Relaxed structures: V3Cr5

In V3Cr5, every V atom was replaced by Ti, Nb, Hf or Ta. Each began in the structure of V3Cr5, and the atoms and the lattice relaxed within its symmetry.

V3Cr5 (Cmmm), relaxed in PBEsol (VASP):
{"group": "Cmmm", "cell": {"a": 5.724, "b": 8.087, "c": 4.041}, "sites": [["Cr", "2b", 0, 0.5, 0], ["Cr", "4e", 0.25, 0.25, 0], ["Cr", "4h", 0.2474, 0.5, 0.5], ["V", "2a", 0, 0, 0], ["V", "4j", 0, 0.2504, 0.5]]}

Nb3Cr5 (Cmmm), held on the lattice of V3Cr5, relaxed in PBEsol (VASP):
{"group": "Cmmm", "cell": {"a": 5.724, "b": 8.087, "c": 4.041}, "sites": [["Cr", "2b", 0, 0.5, 0], ["Cr", "4e", 0.25, 0.25, 0], ["Cr", "4h", 0.2444, 0.5, 0.5], ["Nb", "2a", 0, 0, 0], ["Nb", "4j", 0, 0.2544, 0.5]]}
